Relaxed structures: La2SnO

Films of La2SnO were cut with (001) or (100) faces. Each has the bulk's composition, and bare surfaces. Indices refer to the conventional cell of the ordered crystal (P4/nmm). The in-plane lattice was held at the bulk's, and all atoms relaxed.

La2SnO (P4/nmm), relaxed in r2SCAN:
{"group": "P4/nmm", "origin": 2, "cell": {"a": 4.774, "c": 9.358}, "sites": [["La", "2a", 0.25, 0.75, 0], ["La", "2c", 0.25, 0.25, 0.6624], ["O", "2c", 0.25, 0.25, 0.9174], ["Sn", "2c", 0.25, 0.25, 0.292]]}

La2SnO (P4/nmm), relaxed in r2SCAN+D3(BJ):
{"group": "P4/nmm", "origin": 2, "cell": {"a": 4.752, "c": 9.31}, "sites": [["La", "2a", 0.25, 0.75, 0], ["La", "2c", 0.25, 0.25, 0.661], ["O", "2c", 0.25, 0.25, 0.9167], ["Sn", "2c", 0.25, 0.25, 0.2921]]}

The (001) surface of La2SnO (P4/nmm), 9.2 Å film, relaxed in r2SCAN:
8
Lattice="4.7744 0 0 0 4.7744 0 0 0 19.248" pbc="T T F"
La 0 2.387 6.536
Sn 2.387 0 6.882
O 0 2.387 8.818
La 0 0 9.624
La 2.387 2.387 9.624
O 2.387 0 10.43
Sn 0 2.387 12.366
La 2.387 0 12.712

The (001) surface of La2SnO (P4/nmm), 9.2 Å film, relaxed in PBEsol:
8
Lattice="4.7136 0 0 0 4.7136 0 0 0 19.248" pbc="T T F"
La 0 2.357 6.563
Sn 2.357 0 6.916
O 0 2.357 8.818
La 0 0 9.624
La 2.357 2.357 9.624
O 2.357 0 10.43
Sn 0 2.357 12.332
La 2.357 0 12.685

The (001) surface of La2SnO (P4/nmm), 9.2 Å film, relaxed in r2SCAN+D3(BJ):
8
Lattice="4.7523 0 0 0 4.7523 0 0 0 19.248" pbc="T T F"
La 0 2.376 6.532
Sn 2.376 0 6.888
O 0 2.376 8.815
La 0 0 9.624
La 2.376 2.376 9.624
O 2.376 0 10.433
Sn 0 2.376 12.36
La 2.376 0 12.716

The (100) surface of La2SnO (P4/nmm), 9.4 Å film, relaxed in r2SCAN:
16
Lattice="4.7744 0 0 0 9.3588 0 0 0 20.0709" pbc="T T F"
La 2.387 0.196 6.356
O 0 8.478 6.483
Sn 0 2.734 6.585
La 0 6.229 6.743
O 2.387 0.728 8.751
La 2.387 3.143 8.815
Sn 2.387 6.643 8.838
La 0 9.356 8.825
La 2.387 0.003 11.246
Sn 0 2.715 11.233
La 0 6.216 11.256
O 0 8.63 11.32
La 2.387 3.13 13.327
Sn 2.387 6.625 13.486
O 2.387 0.88 13.588
La 0 9.162 13.715

The (100) surface of La2SnO (P4/nmm), 9.4 Å film, relaxed in PBEsol:
16
Lattice="4.7136 0 0 0 9.2361 0 0 0 20.0709" pbc="T T F"
La 2.357 0.154 6.427
O 0 8.363 6.47
Sn 0 2.716 6.649
La 0 6.146 6.755
O 2.357 0.727 8.769
La 2.357 3.106 8.86
Sn 2.357 6.577 8.855
La 0 9.211 8.852
La 2.357 0.025 11.219
Sn 0 2.659 11.216
La 0 6.13 11.211
O 0 8.509 11.302
La 2.357 3.09 13.316
Sn 2.357 6.52 13.422
O 2.357 0.873 13.601
La 0 9.082 13.644

The (100) surface of La2SnO (P4/nmm), 9.4 Å film, relaxed in r2SCAN+D3(BJ):
16
Lattice="4.7523 0 0 0 9.3105 0 0 0 20.0709" pbc="T T F"
La 2.376 0.197 6.353
O 0 8.438 6.472
Sn 0 2.729 6.589
La 0 6.189 6.738
O 2.376 0.729 8.752
La 2.376 3.135 8.825
Sn 2.376 6.611 8.838
La 0 9.303 8.826
La 2.376 0.007 11.245
Sn 0 2.7 11.233
La 0 6.175 11.246
O 0 8.581 11.318
La 2.376 3.122 13.333
Sn 2.376 6.581 13.482
O 2.376 0.872 13.599
La 0 9.113 13.717
